Relaxed structures from a DFT study of C on O's site next to a vacancy of O in HfZrO4 (Pc)

They can include metastable forms and reference structures, such as a clean host or a free molecule. Learned potentials proposed many of the starting structures, and made any amorphous part.

A periodic cell (CHf24O94Zr24, charge -2), relaxed in DD-r2SCAN (20.5% exact exchange):
143
Lattice="-5.2573 -10.0683 5.0593 -5.2122 5.0342 -10.1186 5.2723 -5.0342 -10.1186" pbc="T T T"
Zr -0.116 -1.174 -17.724
O -1.35 0.199 -16.467
O -1.352 -4.839 -16.433
O -0.671 -2.17 -15.886
Hf -2.406 -6.189 -15.176
Hf 0.217 -3.861 -15.168
Hf -2.404 -1.163 -15.193
O -3.8 -5.234 -13.909
O -1.205 -4.827 -13.916
O -3.783 -0.219 -13.918
O -1.171 0.191 -13.942
O -1.904 -7.19 -13.359
O -4.522 -2.892 -13.356
O 0.717 -2.864 -13.384
O -1.904 -2.153 -13.367
O -4.526 -7.918 -13.333
Zr -0.13 -6.211 -12.652
Zr -0.117 -1.185 -12.666
Zr -2.759 1.185 -12.667
Zr -2.738 -8.896 -12.634
Zr -5.363 -6.208 -12.63
Zr -2.742 -3.854 -12.648
Zr 2.54 -3.915 -12.65
O -3.995 -10.251 -11.379
O -1.373 -9.884 -11.366
O -3.979 -5.219 -11.364
O 1.268 -5.238 -11.366
O -1.36 -4.843 -11.376
O -3.989 -0.179 -11.382
O -1.363 0.193 -11.396
O -3.297 -7.883 -10.816
O -5.914 -7.202 -10.81
O -0.686 -7.208 -10.809
O -3.302 -2.845 -10.839
O -5.91 -2.175 -10.813
O -0.676 -2.179 -10.843
O -3.32 2.196 -10.841
O 1.962 -2.88 -10.722
Hf 2.807 -6.191 -10.15
Hf -2.414 -11.258 -10.092
Hf -5.036 -8.895 -10.126
Hf 0.209 -8.893 -10.12
Hf -2.412 -6.192 -10.102
Hf -5.029 -3.858 -10.104
Hf 0.216 -3.86 -10.115
Hf -2.413 -1.16 -10.136
Hf -5.049 1.18 -10.119
O -3.812 -10.235 -8.868
O -1.178 -9.846 -8.858
O -1.172 -4.846 -8.856
O 4.046 -4.84 -8.924
O -3.799 -0.183 -8.868
O -1.188 0.189 -8.885
O -3.784 -5.202 -8.841
O 1.427 -5.224 -8.847
O -6.392 -4.844 -8.849
O -6.415 0.202 -8.85
O -4.526 -7.903 -8.305
O 0.709 -7.9 -8.299
O -7.139 -7.193 -8.3
O -1.915 -7.189 -8.293
O 3.323 -7.172 -8.262
O -4.523 -2.858 -8.303
O 0.701 -2.88 -8.29
O -7.121 -2.151 -8.303
O -1.911 -2.162 -8.347
O -4.533 2.167 -8.314
O -1.941 -12.133 -8.243
Zr -0.149 -11.243 -7.595
Zr -2.751 -8.896 -7.589
Zr 2.488 -8.874 -7.583
Zr -5.369 -6.209 -7.581
Zr -0.136 -6.205 -7.585
Zr 2.471 -3.85 -7.6
Zr -7.994 -3.836 -7.581
Zr -5.363 -1.163 -7.575
Zr -0.148 -1.175 -7.587
Zr -2.758 1.172 -7.581
Zr -2.752 -3.819 -7.542
O -1.371 0.178 -6.364
O -3.998 -10.272 -6.325
O 1.238 -10.253 -6.31
O -1.38 -9.872 -6.304
O -9.266 -5.181 -6.303
O -4.009 -5.236 -6.305
O 1.235 -5.219 -6.312
O -1.394 -4.872 -6.314
O -6.626 -4.844 -6.309
O -4.004 -0.156 -6.323
O -0.703 -12.268 -5.777
O -3.324 -7.901 -5.771
O 1.918 -7.891 -5.75
O -5.946 -7.216 -5.762
O -0.699 -7.226 -5.766
O -3.343 -2.865 -5.76
O 1.935 -2.864 -5.764
O -8.551 -2.839 -5.751
O -5.945 -2.17 -5.757
O -0.725 -2.227 -5.84
O -3.333 2.194 -5.778
Hf 0.199 -13.921 -5.052
Hf -2.436 -11.246 -5.053
Hf -5.057 -8.906 -5.069
Hf 0.178 -8.907 -5.055
Hf -7.68 -6.199 -5.058
Hf -2.434 -6.219 -5.054
Hf -5.045 -3.854 -5.048
Hf 0.176 -3.851 -5.047
Hf -2.377 -1.104 -4.97
O -3.825 -10.26 -3.804
O -1.196 -9.891 -3.792
O -9.06 -5.223 -3.792
O -3.822 -5.246 -3.795
O -6.446 -4.856 -3.79
O -1.182 -4.906 -3.806
O -3.923 -0.25 -3.801
C -1.229 0.209 -3.671
O -4.557 -7.916 -3.255
O -7.175 -7.198 -3.251
O 0.722 -2.901 -3.284
O -1.894 -2.317 -3.306
O -1.922 -12.218 -3.221
O -1.923 -7.222 -3.247
O -4.577 -2.908 -3.213
Zr -2.789 -8.895 -2.505
Zr -5.403 -6.232 -2.508
Zr -0.146 -6.226 -2.523
Zr -2.781 -3.887 -2.525
Zr -0.183 -1.157 -2.503
O -1.4 -4.858 -1.252
O -4.015 -10.288 -1.247
O -1.389 -9.877 -1.248
O -4.035 -5.247 -1.242
O -3.307 -7.882 -0.733
O -5.968 -7.22 -0.694
O -3.34 -2.87 -0.716
O -0.747 -2.167 -0.648
Hf -2.452 -11.234 0.009
Hf -2.458 -6.219 0.012
Hf -5.112 -8.948 0.064
O -3.757 -10.22 1.272
O -3.82 -5.192 1.261
O -4.486 -7.821 1.793

A periodic cell (CHf24O94Zr24, charge +2), relaxed in r2SCAN:
143
Lattice="-5.2808 -10.1022 5.078 -5.2348 5.0511 -10.1561 5.2962 -5.0511 -10.1561" pbc="T T T"
Zr -0.097 -1.197 -17.792
O -1.365 -4.889 -16.479
O -1.327 0.173 -16.494
O -0.593 -2.222 -15.962
Hf -2.411 -6.23 -15.219
Hf 0.192 -3.933 -15.189
Hf -2.382 -1.175 -15.229
C 2.092 -2.827 -14.446
O -3.792 -5.238 -13.954
O -3.78 -0.199 -13.978
O -1.165 0.219 -13.966
O -1.172 -4.857 -13.937
O -4.537 -7.923 -13.46
O 0.845 -2.804 -13.503
O -1.908 -7.231 -13.428
O -4.518 -2.872 -13.407
O -1.832 -2.182 -13.43
Zr -2.762 -8.916 -12.733
Zr -0.141 -6.296 -12.666
Zr -5.387 -6.227 -12.698
Zr 2.483 -4.047 -12.702
Zr -2.745 -3.875 -12.684
Zr -0.143 -1.092 -12.67
Zr -2.761 1.195 -12.697
O -1.29 -9.799 -11.467
O -3.965 -10.324 -11.425
O 1.246 -5.268 -11.402
O -4.015 -5.248 -11.41
O -1.383 -4.876 -11.404
O 3.913 -4.911 -11.413
O -4.006 -0.194 -11.421
O -1.371 0.191 -11.421
O -3.321 -7.929 -10.883
O -5.969 -7.241 -10.873
O -3.33 -2.872 -10.874
O 1.927 -2.851 -10.947
O -5.974 -2.207 -10.873
O -0.691 -2.211 -10.916
O -0.675 -7.231 -10.803
O -3.319 2.175 -10.85
Hf -2.443 -11.065 -10.183
Hf -5.064 -8.889 -10.156
Hf -5.072 -3.885 -10.158
Hf 0.207 -3.885 -10.161
Hf -2.423 -1.214 -10.187
Hf 0.241 -8.926 -10.144
Hf -2.432 -6.228 -10.148
Hf 2.847 -6.241 -10.148
Hf -5.058 1.156 -10.149
O -1.177 -10.096 -8.868
O 1.458 -5.251 -8.891
O -3.815 -5.236 -8.884
O -6.461 -4.853 -8.899
O -1.182 -4.867 -8.886
O 4.079 -4.864 -8.898
O -3.797 -0.229 -8.914
O -6.414 0.18 -8.869
O -1.176 0.172 -8.913
O -3.808 -10.234 -8.85
O 0.734 -2.883 -8.37
O -1.907 -2.172 -8.36
O 0.707 -7.964 -8.302
O -4.562 -7.907 -8.339
O -7.203 -7.198 -8.332
O -1.908 -7.248 -8.345
O 3.367 -7.219 -8.339
O -4.563 -2.88 -8.342
O -7.204 -2.163 -8.32
O -4.5 2.14 -8.272
Zr -2.692 1.096 -7.746
Zr -2.774 -8.878 -7.557
Zr 2.539 -8.899 -7.594
Zr -5.41 -6.209 -7.618
Zr -0.124 -6.229 -7.619
Zr -8.052 -3.872 -7.63
Zr -2.77 -3.862 -7.617
Zr 2.512 -3.879 -7.616
Zr -5.394 -1.191 -7.592
Zr -0.112 -1.21 -7.607
Zr 0.008 -11.221 -7.513
O -6.673 -4.834 -6.352
O -3.979 -0.035 -6.351
O -1.405 0.2 -6.355
O -4.031 -10.271 -6.311
O 1.268 -10.248 -6.291
O -1.38 -9.924 -6.334
O -9.286 -5.234 -6.342
O -4.023 -5.226 -6.329
O 1.257 -5.243 -6.343
O -1.386 -4.854 -6.338
O -0.776 -12.343 -5.918
O -3.34 -7.897 -5.774
O 1.959 -7.901 -5.769
O -5.972 -7.227 -5.789
O -0.704 -7.234 -5.79
O 1.922 -2.852 -5.811
O -8.659 -2.807 -5.846
O -3.364 -2.817 -5.808
O -5.96 -2.177 -5.764
O -0.715 -2.194 -5.793
Hf 0.168 -13.992 -5.099
Hf -2.464 -11.293 -5.08
Hf -5.07 -8.897 -5.061
Hf -7.714 -6.222 -5.094
Hf -2.436 -6.202 -5.07
Hf -5.077 -3.881 -5.07
Hf 0.196 -3.886 -5.089
Hf -2.445 -1.164 -5.073
Hf 0.186 -8.883 -5.037
O -3.825 -10.287 -3.803
O -1.19 -9.919 -3.815
O -3.832 -5.26 -3.807
O -9.113 -5.243 -3.829
O -6.482 -4.887 -3.841
O -1.194 -4.865 -3.812
O -3.933 -0.381 -3.77
O -1.194 0.14 -3.812
O -1.921 -12.29 -3.302
O -7.219 -7.223 -3.257
O -1.931 -7.227 -3.266
O 0.702 -2.897 -3.273
O -4.589 -7.937 -3.241
O -4.599 -2.966 -3.213
O -1.94 -2.186 -3.25
Zr -2.791 -8.915 -2.526
Zr -5.43 -6.216 -2.535
Zr -0.153 -6.228 -2.532
Zr -2.784 -3.885 -2.531
Zr -0.138 -1.209 -2.535
O -4.06 -10.285 -1.252
O -1.423 -9.918 -1.261
O -4.031 -5.279 -1.228
O -1.398 -4.864 -1.245
O -3.41 -7.898 -0.694
O -6.179 -7.264 -0.737
O -3.353 -2.88 -0.692
O -0.706 -2.21 -0.687
Hf -2.482 -11.264 0.001
Hf -5.147 -8.907 -0.022
Hf -2.452 -6.233 0.005
O -3.867 -10.262 1.261
O -3.797 -5.221 1.299
O -4.728 -7.899 1.788

A periodic cell (CHf24O94Zr24), relaxed in r2SCAN:
143
Lattice="-5.2808 -10.1022 5.078 -5.2348 5.0511 -10.1561 5.2962 -5.0511 -10.1561" pbc="T T T"
Zr -0.054 -1.252 -17.742
O -1.391 -4.917 -16.523
O -1.369 0.196 -16.474
O -0.728 -2.243 -16.002
Hf -2.386 -6.209 -15.223
Hf 0.378 -3.778 -15.168
Hf -2.381 -1.168 -15.228
O -1.124 -4.823 -13.969
O -3.775 -0.191 -13.972
O -1.125 0.183 -13.964
O -3.768 -5.218 -13.949
C 1.455 -2.54 -13.703
O -4.538 -7.901 -13.466
O -1.902 -7.221 -13.431
O -4.496 -2.854 -13.41
O -1.764 -2.209 -13.447
Zr -2.758 -8.909 -12.67
Zr -0.152 -6.262 -12.696
Zr -5.368 -6.22 -12.677
Zr -2.716 -3.857 -12.692
Zr 0.018 -1.202 -12.744
Zr -2.718 1.18 -12.701
Zr 2.458 -4.04 -12.608
O -4.065 -10.237 -11.383
O -1.431 -9.899 -11.375
O 1.238 -5.264 -11.397
O -4.015 -5.206 -11.406
O -1.378 -4.88 -11.407
O -3.986 -0.207 -11.44
O -1.352 0.22 -11.403
O 3.933 -4.926 -11.35
O -3.369 -7.842 -10.922
O -0.707 -7.274 -10.862
O -5.977 -7.193 -10.871
O -3.307 -2.853 -10.868
O -5.962 -2.19 -10.866
O -0.65 -2.212 -10.917
O -3.323 2.195 -10.917
O 1.955 -2.929 -10.751
Hf -2.435 -6.218 -10.156
Hf -2.387 -1.18 -10.191
Hf -5.062 1.139 -10.208
Hf -2.667 -11.33 -10.144
Hf 0.145 -8.978 -10.109
Hf -5.086 -8.853 -10.127
Hf 2.853 -6.274 -10.122
Hf -5.063 -3.859 -10.148
Hf 0.196 -3.874 -10.116
O -3.758 -10.031 -8.91
O 1.457 -5.274 -8.876
O -3.806 -5.222 -8.881
O -1.181 -4.885 -8.872
O 4.115 -4.901 -8.855
O -6.469 -4.839 -8.89
O -3.81 -0.23 -8.919
O -6.424 0.176 -8.904
O -1.157 0.158 -8.9
O -1.191 -10.226 -8.838
O -4.556 2.175 -8.505
O -1.889 -7.27 -8.388
O -7.192 -7.208 -8.359
O -1.903 -2.186 -8.364
O 0.666 -7.989 -8.297
O -4.556 -7.844 -8.312
O 3.356 -7.231 -8.343
O -4.567 -2.884 -8.32
O 0.702 -2.906 -8.301
O -7.212 -2.175 -8.336
Zr -2.777 1.151 -7.704
Zr 2.538 -8.904 -7.586
Zr -5.417 -6.193 -7.609
Zr -0.119 -6.238 -7.602
Zr -8.063 -3.863 -7.612
Zr -2.772 -3.859 -7.609
Zr 2.518 -3.885 -7.614
Zr -5.406 -1.172 -7.593
Zr -0.128 -1.191 -7.604
Zr 0.016 -11.235 -7.505
Zr -2.739 -8.877 -7.549
O -3.987 -10.293 -6.318
O 1.264 -10.243 -6.277
O -1.352 -9.91 -6.305
O -9.297 -5.235 -6.322
O -4.031 -5.232 -6.314
O 1.242 -5.235 -6.334
O -1.396 -4.861 -6.334
O -6.691 -4.834 -6.321
O -4.003 -0.157 -6.321
O -1.414 0.187 -6.345
O -3.49 2.344 -6.195
O -0.802 -12.372 -5.935
O -8.671 -2.787 -5.851
O -3.341 -7.9 -5.754
O 1.912 -7.879 -5.785
O -5.968 -7.223 -5.798
O -0.726 -7.235 -5.788
O -3.348 -2.856 -5.783
O 1.927 -2.847 -5.795
O -5.972 -2.206 -5.772
O -0.716 -2.186 -5.773
Hf 0.176 -14.001 -5.067
Hf -2.448 -11.294 -5.063
Hf -5.088 -8.915 -5.077
Hf -7.714 -6.239 -5.079
Hf -2.453 -6.196 -5.055
Hf -5.087 -3.888 -5.053
Hf 0.201 -3.875 -5.081
Hf -2.455 -1.182 -5.084
Hf 0.19 -8.882 -5.039
O -3.823 -10.293 -3.802
O -1.18 -9.926 -3.8
O -9.072 -5.227 -3.793
O -3.829 -5.249 -3.772
O -6.459 -4.876 -3.786
O -1.193 -4.857 -3.812
O -3.88 -0.274 -3.778
O -1.25 0.225 -3.786
O -1.917 -12.283 -3.271
O -7.173 -7.256 -3.329
O -1.92 -7.234 -3.267
O 0.699 -2.887 -3.272
O -1.95 -2.163 -3.255
O -4.589 -7.935 -3.228
O -4.581 -2.909 -3.241
Zr -2.797 -8.914 -2.532
Zr -5.472 -6.248 -2.482
Zr -0.153 -6.224 -2.541
Zr -2.808 -3.857 -2.507
Zr -0.154 -1.202 -2.533
O -4.053 -10.286 -1.252
O -1.424 -9.885 -1.252
O -1.432 -4.893 -1.271
O -4.089 -5.256 -1.21
O -0.757 -2.258 -0.765
O -3.408 -7.892 -0.705
O -3.395 -2.89 -0.671
O -6.148 -7.277 -0.645
Hf -2.481 -11.253 -0.001
Hf -5.141 -8.918 -0.014
Hf -2.466 -6.229 0.01
O -3.881 -10.271 1.273
O -3.799 -5.228 1.308
O -4.703 -7.914 1.798

A periodic cell (CHf24O94Zr24, charge -2), relaxed in r2SCAN:
143
Lattice="-5.2808 -10.1022 5.078 -5.2348 5.0511 -10.1561 5.2962 -5.0511 -10.1561" pbc="T T T"
Zr -0.115 -1.176 -17.795
O -1.36 -4.854 -16.49
O -1.357 0.201 -16.528
O -0.673 -2.179 -15.944
Hf -2.412 -1.166 -15.253
Hf -2.414 -6.209 -15.235
Hf 0.22 -3.873 -15.228
O -3.811 -5.254 -13.959
O -1.204 -4.841 -13.967
O -3.795 -0.225 -13.97
O -1.172 0.194 -13.995
O -4.55 -7.947 -13.381
O -1.915 -7.213 -13.409
O -4.545 -2.905 -13.405
O 0.717 -2.876 -13.434
O -1.915 -2.159 -13.419
Zr -2.747 -8.926 -12.682
Zr -5.384 -6.229 -12.678
Zr -0.129 -6.232 -12.702
Zr -2.752 -3.866 -12.698
Zr 2.551 -3.928 -12.7
Zr -0.116 -1.187 -12.717
Zr -2.771 1.189 -12.718
O -4.015 -10.287 -11.419
O -1.382 -9.917 -11.404
O 1.276 -5.258 -11.405
O -3.998 -5.236 -11.401
O -1.367 -4.859 -11.416
O -4.009 -0.179 -11.421
O -1.371 0.195 -11.435
O -3.311 -7.906 -10.853
O -3.315 -2.852 -10.876
O -5.936 -2.185 -10.851
O -0.678 -2.189 -10.881
O -3.336 2.208 -10.882
O -5.94 -7.228 -10.847
O -0.688 -7.235 -10.847
O 1.973 -2.89 -10.759
Hf -5.056 -8.925 -10.166
Hf 0.211 -8.924 -10.16
Hf 2.82 -6.214 -10.191
Hf 0.22 -3.873 -10.155
Hf -2.421 -1.164 -10.177
Hf -5.069 1.184 -10.16
Hf -2.422 -11.296 -10.132
Hf -2.42 -6.212 -10.141
Hf -5.049 -3.871 -10.143
O 4.067 -4.853 -8.965
O -3.825 -10.272 -8.901
O -1.179 -9.876 -8.89
O -3.796 -5.221 -8.872
O 1.437 -5.246 -8.88
O -6.416 -4.856 -8.881
O -1.173 -4.859 -8.888
O -3.811 -0.185 -8.901
O -6.438 0.206 -8.882
O -1.188 0.193 -8.917
O -1.924 -2.166 -8.378
O -1.951 -12.174 -8.277
O -4.55 -7.932 -8.336
O 0.709 -7.93 -8.331
O -7.175 -7.214 -8.331
O -1.927 -7.211 -8.324
O 3.335 -7.193 -8.293
O -4.547 -2.869 -8.335
O 0.7 -2.892 -8.322
O -7.157 -2.154 -8.334
O -4.556 2.173 -8.346
Zr -0.149 -11.28 -7.627
Zr -2.762 -8.926 -7.619
Zr 2.499 -8.903 -7.614
Zr -5.392 -6.229 -7.611
Zr -0.136 -6.225 -7.616
Zr 2.483 -3.863 -7.633
Zr -8.028 -3.848 -7.611
Zr -2.763 -3.83 -7.57
Zr -5.385 -1.165 -7.606
Zr -0.147 -1.178 -7.618
Zr -2.769 1.175 -7.612
O -1.379 0.179 -6.383
O -4.018 -10.309 -6.344
O 1.241 -10.288 -6.33
O -1.388 -9.905 -6.324
O -4.031 -5.254 -6.324
O -9.312 -5.197 -6.324
O 1.239 -5.237 -6.333
O -6.659 -4.86 -6.329
O -1.403 -4.889 -6.335
O -4.024 -0.156 -6.344
O -0.728 -2.237 -5.859
O -0.709 -12.314 -5.799
O -3.338 -7.925 -5.789
O 1.927 -7.915 -5.769
O -0.703 -7.254 -5.785
O -5.973 -7.243 -5.781
O -3.357 -2.871 -5.777
O 1.944 -2.871 -5.785
O -8.587 -2.844 -5.77
O -5.97 -2.179 -5.777
O -3.347 2.203 -5.797
Hf 0.205 -13.964 -5.073
Hf -2.445 -11.284 -5.073
Hf -5.078 -8.936 -5.091
Hf 0.18 -8.938 -5.076
Hf -7.712 -6.22 -5.079
Hf -2.443 -6.24 -5.075
Hf -5.066 -3.866 -5.069
Hf 0.179 -3.865 -5.07
Hf -2.385 -1.105 -4.989
O -3.837 -10.297 -3.816
O -1.196 -9.922 -3.805
O -3.835 -5.267 -3.809
O -9.095 -5.242 -3.806
O -6.47 -4.87 -3.803
O -1.183 -4.919 -3.821
O -3.935 -0.253 -3.815
C -1.231 0.21 -3.684
O -4.581 -7.946 -3.267
O -7.211 -7.221 -3.264
O -1.935 -7.243 -3.258
O 0.719 -2.915 -3.298
O -1.907 -2.32 -3.317
O -1.934 -12.256 -3.233
O -4.6 -2.92 -3.226
Zr -2.8 -8.924 -2.516
Zr -5.426 -6.254 -2.52
Zr -0.144 -6.247 -2.535
Zr -2.792 -3.901 -2.537
Zr -0.178 -1.163 -2.513
O -1.408 -4.873 -1.254
O -4.037 -10.324 -1.247
O -1.398 -9.909 -1.249
O -4.056 -5.266 -1.244
O -3.322 -7.907 -0.731
O -5.995 -7.248 -0.694
O -3.355 -2.879 -0.716
O -0.752 -2.175 -0.65
Hf -2.462 -11.273 0.006
Hf -2.468 -6.24 0.009
Hf -5.134 -8.98 0.063
O -3.771 -10.259 1.278
O -3.833 -5.213 1.265
O -4.514 -7.854 1.802
